Relaxed structures: Fm-3m Pd(100) on I4mm BaSrTi2O6(110) [perovskite (100)]

4 cells of Pd(100) on 1 of BaSrTi2O6(110), with [01-1] along [1-11]; the film is strained by +1.7% and +1.2% in the plane and −2.3% along its normal. The learned potential PET-MAD placed the film on the substrate, for up to three pairs of terminations. DFT then relaxed up to 6 Å on each side of the interface, with the rest of the substrate held and the rest of the film rigid, and the same atoms of each slab alone.

The strained slab of Fm-3m Pd(100) alone (Pd24), relaxed in r2SCAN+rVV10:
24
Lattice="5.5915 0 0 -0.0288 5.5914 0 0 0 23.04" pbc="T T F"
Pd 1.328 1.427 6.819
Pd 4.125 1.427 6.819
Pd 1.316 4.226 6.819
Pd 4.113 4.226 6.82
Pd 2.733 0.029 8.695
Pd 5.529 0.03 8.696
Pd 2.719 2.826 8.693
Pd 5.514 2.825 8.692
Pd 1.327 1.427 10.577
Pd 4.123 1.427 10.578
Pd 1.312 4.221 10.579
Pd 4.108 4.222 10.579
Pd 2.732 0.027 12.463
Pd 5.528 0.027 12.463
Pd 2.718 2.823 12.463
Pd 5.513 2.823 12.463
Pd 1.327 1.425 14.347
Pd 4.123 1.425 14.347
Pd 1.313 4.221 14.347
Pd 4.109 4.221 14.347
Pd 2.733 0.028 16.221
Pd 5.529 0.028 16.221
Pd 2.719 2.824 16.221
Pd 5.515 2.824 16.221

The interface (Ba5O30Pd24Sr5Ti10), relaxed in r2SCAN+rVV10:
74
Lattice="5.5915 0 0 -0.0288 5.5914 0 0 0 43.2" pbc="T T F"
O 4.052 1.434 6.775
O 1.283 1.476 6.782
O 1.266 4.208 6.77
O 4.03 4.243 6.787
Ti 2.86 0.03 6.888
Ti 0.057 2.826 6.885
Sr 2.8 2.828 8.609
O 2.732 0.042 8.746
Ba 5.584 0.033 8.689
O 5.501 2.837 8.745
Ti 2.846 0.019 10.739
O 1.296 1.448 10.73
O 4.104 1.436 10.712
Ti 0.034 2.813 10.739
O 1.292 4.233 10.727
O 4.089 4.256 10.718
O 2.739 0.049 12.684
Sr 5.584 0.007 12.684
Ba 2.758 2.819 12.684
O 5.528 2.852 12.684
O 1.331 1.457 14.656
O 4.134 1.45 14.661
Ti -0.013 2.795 14.656
O 1.324 4.246 14.651
O 4.112 4.253 14.656
Ti 2.768 5.59 14.656
Ba 5.568 0.024 16.628
O 2.747 0.056 16.628
Sr 2.774 2.803 16.628
O 5.521 2.845 16.628
O 1.331 1.457 18.599
O 4.134 1.45 18.594
Ti -0.013 2.795 18.599
O 1.324 4.246 18.605
O 4.112 4.253 18.599
Ti 2.768 5.59 18.599
Sr 5.57 0.024 20.545
Ba 2.75 2.827 20.54
O 2.749 0.043 20.564
O 5.533 2.841 20.564
O 1.352 1.433 22.53
O 4.148 1.435 22.532
O 1.339 4.23 22.529
O 4.135 4.231 22.53
Ti 2.754 0.042 22.564
Ti 5.534 2.837 22.564
Sr 2.737 2.838 24.253
Ba 5.551 0.04 24.424
O 2.756 0.035 24.503
O 5.541 2.834 24.503
Pd 2.759 0.034 26.743
Pd 5.541 2.83 26.743
Pd 2.745 2.829 27.107
Pd 5.555 0.033 27.184
Pd 1.362 1.441 28.898
Pd 4.14 1.44 28.895
Pd 1.348 4.218 28.895
Pd 4.125 4.218 28.898
Pd 2.758 0.033 30.804
Pd 5.553 0.033 30.774
Pd 2.743 2.829 30.787
Pd 5.539 2.829 30.804
Pd 1.352 1.431 32.679
Pd 4.148 1.431 32.679
Pd 1.338 4.227 32.679
Pd 4.134 4.227 32.679
Pd 2.757 0.033 34.563
Pd 5.553 0.033 34.563
Pd 2.743 2.829 34.563
Pd 5.539 2.829 34.563
Pd 1.353 1.432 36.437
Pd 4.149 1.432 36.437
Pd 1.339 4.228 36.437
Pd 4.135 4.228 36.437
